Relaxed structures: Pnma Nb2C(100) on P-31m Li2ZrF6(10-10)

3 cells of Nb2C(100) on 2 of Li2ZrF6(10-10), with [001] along [1-210]; the film is strained by −0.5% and −1.2% in the plane and +0.7% along its normal. The learned potential PET-MAD placed the film on the substrate, for up to three pairs of terminations. DFT then relaxed up to 6 Å on each side of the interface, with the rest of the substrate held and the rest of the film rigid, and the same atoms of each slab alone.

The interface (18 C, 60 F, 20 Li, 36 Nb and 10 Zr atoms), relaxed in r2SCAN+rVV10:
144
Lattice="0 4.9053 0 -9.2211 0 0 0 0 50.4" pbc="T T F"
F -8 0.965 6.726
F -3.39 0.965 6.726
F -5.839 3.938 6.726
F -1.228 3.938 6.726
Li -4.612 2.456 6.889
Li -0.001 2.456 6.889
Zr -6.917 0.001 8.118
Zr -2.307 0.001 8.118
F -5.683 1.601 8.147
F -1.072 1.601 8.147
F -8.152 3.304 8.15
F -3.542 3.304 8.15
F -8.097 0.809 9.559
F -3.486 0.809 9.559
Li -4.611 2.457 9.617
Li -0.001 2.457 9.617
F -5.737 4.094 9.559
F -1.127 4.094 9.559
Li -4.612 0 11
Li -0.001 0 11
F -5.732 1.637 11.007
F -1.122 1.637 11.007
F -8.1 3.268 11.006
F -3.489 3.268 11.006
F -8.106 0.816 12.432
F -3.496 0.816 12.432
Zr -6.916 2.453 12.432
Zr -2.305 2.453 12.432
F -5.725 4.089 12.432
F -1.115 4.089 12.432
Li -4.611 0 13.848
Li 0 0 13.848
F -5.725 1.635 13.849
F -1.115 1.635 13.849
F -8.106 3.271 13.849
F -3.496 3.271 13.849
F -8.106 0.818 15.263
F -3.496 0.818 15.263
Li -4.611 2.453 15.264
Li 0 2.453 15.264
F -5.725 4.087 15.263
F -1.115 4.087 15.263
Zr -6.916 0 16.68
Zr -2.305 0 16.68
F -5.725 1.636 16.68
F -1.115 1.636 16.68
F -8.106 3.269 16.68
F -3.496 3.269 16.68
F -8.106 0.818 18.097
F -3.496 0.818 18.097
Li -4.611 2.453 18.096
Li 0 2.453 18.096
F -5.725 4.087 18.097
F -1.115 4.087 18.097
Li -4.611 0 19.512
Li 0 0 19.512
F -5.725 1.635 19.511
F -1.115 1.635 19.511
F -8.106 3.271 19.511
F -3.496 3.271 19.511
F -8.106 0.816 20.928
F -3.496 0.816 20.928
Zr -6.916 2.453 20.928
Zr -2.305 2.453 20.928
F -5.725 4.089 20.928
F -1.115 4.089 20.928
F -3.478 3.312 22.348
Li -9.066 0.033 22.393
F -1.148 1.598 22.371
F -5.752 1.659 22.359
F -8.074 3.252 22.364
Li -4.752 4.893 22.379
F -3.619 0.869 23.695
F -0.969 4.055 23.685
Li -4.746 2.516 23.825
Li -9.013 2.445 23.883
F -5.772 4.109 23.895
F -8.034 0.826 23.966
Zr -2.275 0.03 24.865
F -3.294 3.209 25.048
F -1.136 1.658 25.121
F -5.606 1.637 25.375
F -8.062 3.284 25.421
Zr -6.85 0.026 25.503
F -5.148 4.037 26.381
F -1.238 4.098 26.434
F -3.158 0.763 26.64
F -8.459 0.888 26.627
Li -4.272 2.367 26.627
Li -0.173 2.51 26.696
Nb -5.238 4.589 28.446
Nb -2.122 4.632 28.456
Nb -8.146 4.773 28.487
C -3.605 3.354 29.106
C -0.517 3.449 29.123
C -6.703 3.412 29.226
Nb -5.162 2.133 29.997
Nb -2.045 2.133 29.984
Nb -8.233 2.188 30.037
Nb -3.615 4.612 31.105
Nb -0.548 4.619 31.111
Nb -6.683 4.619 31.165
C -8.228 0.988 31.968
C -5.139 0.99 31.963
C -2.079 0.98 31.954
Nb -6.681 2.244 32.825
Nb -3.609 2.236 32.808
Nb -0.543 2.241 32.813
Nb -8.222 4.728 33.852
Nb -5.149 4.728 33.852
Nb -2.075 4.728 33.852
C -6.686 1.091 34.712
C -3.612 1.091 34.712
C -0.538 1.091 34.712
Nb -8.223 2.35 35.586
Nb -5.149 2.35 35.586
Nb -2.075 2.35 35.586
Nb -6.685 4.803 36.617
Nb -3.612 4.803 36.617
Nb -0.538 4.803 36.617
C -8.222 3.543 37.492
C -5.149 3.543 37.492
C -2.075 3.543 37.492
Nb -6.686 2.275 38.351
Nb -3.612 2.275 38.351
Nb -0.538 2.275 38.351
Nb -8.222 4.719 39.377
Nb -5.149 4.719 39.377
Nb -2.075 4.719 39.377
C -6.685 3.466 40.211
C -3.611 3.466 40.211
C -0.538 3.466 40.211
Nb -8.221 2.196 41.043
Nb -5.147 2.196 41.043
Nb -2.073 2.196 41.043
Nb -6.682 4.599 42.145
Nb -3.608 4.599 42.145
Nb -0.534 4.599 42.145
C -8.219 0.96 43.022
C -5.145 0.96 43.022
C -2.072 0.96 43.022
Nb -6.684 2.217 43.608
Nb -3.61 2.217 43.608
Nb -0.536 2.217 43.608

The strained slab of Pnma Nb2C(100) alone (18 C and 36 Nb atoms), relaxed in r2SCAN+rVV10:
54
Lattice="0 4.9053 0 -9.2211 0 0 0 0 28.8" pbc="T T F"
Nb -8.175 4.699 6.81
Nb -5.101 4.699 6.81
Nb -2.028 4.699 6.81
C -6.638 3.432 7.434
C -3.564 3.431 7.434
C -0.491 3.432 7.434
Nb -8.175 2.192 8.311
Nb -5.101 2.192 8.311
Nb -2.027 2.192 8.311
Nb -6.638 4.653 9.423
Nb -3.564 4.653 9.422
Nb -0.49 4.653 9.423
C -8.175 1.021 10.264
C -5.101 1.021 10.264
C -2.027 1.021 10.264
Nb -6.638 2.276 11.117
Nb -3.564 2.276 11.117
Nb -0.49 2.276 11.117
Nb -8.175 4.765 12.15
Nb -5.101 4.765 12.15
Nb -2.027 4.765 12.15
C -6.638 1.128 13.01
C -3.564 1.128 13.01
C -0.49 1.128 13.01
Nb -8.175 2.387 13.884
Nb -5.101 2.387 13.884
Nb -2.027 2.387 13.884
Nb -6.638 4.84 14.915
Nb -3.564 4.84 14.915
Nb -0.49 4.84 14.915
C -8.175 3.581 15.79
C -5.101 3.581 15.79
C -2.027 3.581 15.79
Nb -6.638 2.312 16.649
Nb -3.564 2.312 16.649
Nb -0.49 2.312 16.649
Nb -8.175 4.756 17.675
Nb -5.101 4.756 17.675
Nb -2.027 4.756 17.675
C -6.637 3.503 18.509
C -3.563 3.503 18.509
C -0.49 3.503 18.509
Nb -8.173 2.233 19.341
Nb -5.099 2.233 19.341
Nb -2.025 2.233 19.341
Nb -6.634 4.636 20.443
Nb -3.56 4.636 20.443
Nb -0.486 4.636 20.443
C -8.171 0.998 21.32
C -5.097 0.998 21.32
C -2.024 0.998 21.32
Nb -6.636 2.254 21.906
Nb -3.562 2.254 21.906
Nb -0.489 2.254 21.906

The interface (18 C, 60 F, 20 Li, 36 Nb and 10 Zr atoms), relaxed in r2SCAN+rVV10:
144
Lattice="0 4.9053 0 -9.2211 0 0 0 0 50.4" pbc="T T F"
F -8 0.965 6.722
F -3.39 0.965 6.722
F -5.839 3.938 6.722
F -1.228 3.938 6.722
Li -4.612 2.456 6.886
Li -0.001 2.456 6.886
Zr -6.917 0.001 8.114
Zr -2.307 0.001 8.114
F -5.683 1.601 8.144
F -1.072 1.601 8.144
F -8.152 3.304 8.147
F -3.542 3.304 8.147
F -8.097 0.809 9.556
F -3.486 0.809 9.556
Li -4.611 2.457 9.614
Li -0.001 2.457 9.614
F -5.737 4.094 9.556
F -1.127 4.094 9.556
Li -4.612 0 10.996
Li -0.001 0 10.996
F -5.732 1.637 11.004
F -1.122 1.637 11.004
F -8.1 3.268 11.003
F -3.489 3.268 11.003
F -8.106 0.816 12.428
F -3.496 0.816 12.428
Zr -6.916 2.453 12.428
Zr -2.305 2.453 12.428
F -5.725 4.089 12.428
F -1.115 4.089 12.428
Li -4.611 0 13.844
Li 0 0 13.844
F -5.725 1.635 13.845
F -1.115 1.635 13.845
F -8.106 3.271 13.845
F -3.496 3.271 13.845
F -8.106 0.818 15.259
F -3.496 0.818 15.259
Li -4.611 2.453 15.26
Li 0 2.453 15.26
F -5.725 4.087 15.259
F -1.115 4.087 15.259
Zr -6.916 0 16.676
Zr -2.305 0 16.676
F -5.725 1.636 16.676
F -1.115 1.636 16.676
F -8.106 3.269 16.676
F -3.496 3.269 16.676
F -8.106 0.818 18.093
F -3.496 0.818 18.093
Li -4.611 2.453 18.092
Li 0 2.453 18.092
F -5.725 4.087 18.093
F -1.115 4.087 18.093
Li -4.611 0 19.508
Li 0 0 19.508
F -5.725 1.635 19.507
F -1.115 1.635 19.507
F -8.106 3.271 19.507
F -3.496 3.271 19.507
F -8.106 0.816 20.924
F -3.496 0.816 20.924
Zr -6.916 2.453 20.924
Zr -2.305 2.453 20.924
F -5.725 4.089 20.924
F -1.115 4.089 20.924
F -3.478 3.307 22.349
Li -9.068 0.029 22.387
F -1.149 1.598 22.371
F -5.75 1.658 22.358
F -8.073 3.249 22.363
Li -4.743 4.892 22.374
F -3.615 0.86 23.707
F -0.964 4.053 23.685
Li -4.737 2.509 23.824
Li -9.011 2.438 23.88
F -5.765 4.104 23.892
F -8.023 0.817 23.97
Zr -2.261 0.028 24.875
F -1.112 1.648 25.128
F -3.274 3.199 25.052
F -5.608 1.64 25.399
F -8.056 3.281 25.407
Zr -6.84 0.012 25.497
F -5.12 4.059 26.372
F -1.213 4.1 26.441
F -3.134 0.77 26.648
F -8.418 0.896 26.644
Li -4.247 2.375 26.623
Li -0.146 2.515 26.712
Nb -5.206 4.573 28.452
Nb -2.103 4.631 28.466
Nb -8.142 4.773 28.506
C -3.591 3.35 29.113
C -6.684 3.417 29.238
C -0.49 3.46 29.152
Nb -5.145 2.141 30.02
Nb -2.025 2.147 30.005
Nb -8.208 2.198 30.061
Nb -3.59 4.552 31.114
Nb -0.533 4.57 31.126
Nb -6.652 4.588 31.175
C -5.119 3.261 31.946
C -2.054 3.257 31.941
C -8.204 3.279 31.959
Nb -6.654 2.026 32.822
Nb -3.584 2.005 32.801
Nb -0.515 2.013 32.814
Nb -8.198 4.462 33.86
Nb -5.124 4.462 33.86
Nb -2.05 4.462 33.86
C -6.661 0.817 34.734
C -3.587 0.817 34.734
C -0.513 0.817 34.734
Nb -8.197 2.085 35.594
Nb -5.124 2.085 35.594
Nb -2.05 2.085 35.594
Nb -6.661 4.56 36.611
Nb -3.587 4.56 36.611
Nb -0.513 4.56 36.611
C -8.198 0.923 37.47
C -5.124 0.923 37.47
C -2.05 0.923 37.47
Nb -6.661 2.183 38.345
Nb -3.587 2.183 38.345
Nb -0.513 2.183 38.345
Nb -8.198 4.635 39.376
Nb -5.124 4.635 39.376
Nb -2.05 4.635 39.376
C -6.662 3.384 40.243
C -3.588 3.384 40.243
C -0.514 3.384 40.243
Nb -8.198 2.078 41.044
Nb -5.124 2.078 41.044
Nb -2.05 2.078 41.044
Nb -6.661 4.504 42.136
Nb -3.587 4.504 42.136
Nb -0.513 4.504 42.136
C -8.197 3.267 43.012
C -5.124 3.267 43.012
C -2.05 3.267 43.012
Nb -6.658 2.004 43.614
Nb -3.585 2.004 43.614
Nb -0.511 2.004 43.614

The strained slab of Pnma Nb2C(100) alone (18 C and 36 Nb atoms), relaxed in r2SCAN+rVV10:
54
Lattice="0 4.9053 0 -9.2211 0 0 0 0 28.8" pbc="T T F"
Nb -8.127 4.71 6.834
Nb -5.053 4.71 6.834
Nb -1.98 4.709 6.834
C -6.59 3.444 7.445
C -3.516 3.444 7.445
C -0.443 3.444 7.445
Nb -8.127 2.215 8.337
Nb -5.053 2.215 8.337
Nb -1.979 2.215 8.337
Nb -6.59 4.61 9.43
Nb -3.516 4.61 9.43
Nb -0.443 4.61 9.43
C -8.127 3.311 10.255
C -5.053 3.311 10.255
C -1.979 3.311 10.255
Nb -6.59 2.055 11.114
Nb -3.516 2.055 11.114
Nb -0.443 2.055 11.114
Nb -8.127 4.509 12.159
Nb -5.053 4.509 12.159
Nb -1.979 4.509 12.159
C -6.59 0.863 13.033
C -3.516 0.863 13.033
C -0.442 0.863 13.033
Nb -8.127 2.132 13.893
Nb -5.053 2.132 13.893
Nb -1.979 2.132 13.893
Nb -6.59 4.607 14.91
Nb -3.516 4.607 14.91
Nb -0.442 4.607 14.91
C -8.127 0.97 15.77
C -5.053 0.97 15.77
C -1.979 0.97 15.77
Nb -6.59 2.23 16.644
Nb -3.516 2.23 16.644
Nb -0.443 2.23 16.644
Nb -8.127 4.682 17.675
Nb -5.053 4.682 17.675
Nb -1.979 4.682 17.675
C -6.591 3.431 18.542
C -3.517 3.431 18.542
C -0.444 3.431 18.542
Nb -8.127 2.125 19.343
Nb -5.053 2.125 19.343
Nb -1.979 2.125 19.343
Nb -6.59 4.551 20.435
Nb -3.516 4.551 20.435
Nb -0.443 4.551 20.435
C -8.126 3.314 21.311
C -5.053 3.314 21.311
C -1.979 3.314 21.311
Nb -6.588 2.051 21.913
Nb -3.514 2.051 21.913
Nb -0.44 2.051 21.913
